Relaxed crystal structures

Mg2GeS4 (I-4), relaxed in r2SCAN:
{"group": "I-4", "cell": {"a": 5.39, "c": 11.029}, "sites": [["Ge", "2a", 0, 0, 0], ["Mg", "2b", 0, 0, 0.5], ["Mg", "2c", 0, 0.5, 0.25], ["S", "8g", 0.2437, 0.2182, 0.1239]]}

BaPd2S4 (P21/m), relaxed in r2SCAN:
{"group": "P2_1/m", "cell": {"a": 7.009, "b": 7.027, "c": 6.854, "beta": 103.98}, "sites": [["Ba", "2e", 0.6811, 0.25, 0.4634], ["Pd", "2a", 0, 0, 0], ["Pd", "2e", 0.4898, 0.25, 0.9919], ["S", "2e", 1.0191, 0.25, 0.2417], ["S", "2e", 0.0621, 0.25, 0.7843], ["S", "4f", 0.3529, -0.0093, 0.14]]}
